Relaxed point defects in CuGeAsS (Pca21)

Each is one defect in a periodic cell, named by the atoms that it adds and removes. Nearby atoms may have rearranged, and its site needn't be the most stable one. Unless it was free, the lattice is the bulk crystal's, which may come from another functional.

One S vacancy (As16Cu16Ge16S15), relaxed in r2SCAN:
63
Lattice="-6.6277 -7.6356 6.3442 6.6277 -7.6356 6.3442 6.6277 7.6356 6.3442" pbc="T T T"
S 0.513 -2.915 2.46
Ge -0.475 -1.004 3.071
Ge 2.845 0.971 3.088
Cu 2.641 -2.956 3.322
As -3.809 -6.535 5.513
As 2.786 -6.518 5.521
As -0.493 -1.126 5.541
S -0.492 -4.731 5.619
S 2.777 -2.908 5.613
As 2.824 1.115 5.551
Ge 0.446 -6.677 6.204
Ge 3.762 -1.024 6.296
Cu -2.602 -4.742 6.476
Cu 3.918 -4.685 6.512
Cu 0.667 -2.954 6.523
Cu 3.991 2.941 6.531
As -2.815 -8.778 8.679
As 3.806 -8.758 8.711
As 0.484 -6.508 8.675
As 7.142 -6.5 8.699
As 3.937 -1.123 8.731
As 7.039 1.02 8.748
S 0.515 -10.544 8.801
S -2.783 -4.775 8.755
S 3.793 -4.701 8.795
S 0.522 -2.901 8.808
S 3.837 2.914 8.811
Ge 6.419 -1.398 9.199
Ge -0.485 -8.632 9.399
Ge 2.814 -6.634 9.411
Ge -0.472 -0.994 9.417
Ge 2.889 0.972 9.395
Ge 9.391 1.027 9.396
Cu 2.634 -10.598 9.68
Cu -0.665 -4.677 9.673
Cu 2.655 -2.885 9.674
Cu 5.97 2.929 9.678
Cu 5.728 -5.029 9.856
Cu 9.77 -2.996 9.858
As 6.121 -1.132 11.747
As -0.539 -8.7 11.863
As 2.791 -6.506 11.876
As -0.506 -1.128 11.883
S -0.582 -12.386 11.984
S 2.873 -10.574 11.974
S -0.526 -4.722 11.969
S 6.101 -4.712 12.015
S 2.774 -2.909 11.968
S 9.403 -2.916 12.03
Cu 0.705 -10.617 12.3
Ge 0.482 -14.273 12.575
Ge 3.791 -8.621 12.581
Ge 0.465 -6.609 12.642
Ge 7.111 -6.633 12.601
Ge 3.82 -1.022 12.551
Ge 10.408 -0.987 12.591
Cu 3.95 -4.682 12.859
Cu 0.657 -2.952 12.863
Cu 7.24 -2.883 12.86
As 3.806 -8.72 15.043
As 7.157 -6.512 15.062
S 3.83 -4.735 15.147
Cu 5.958 -4.696 16.02
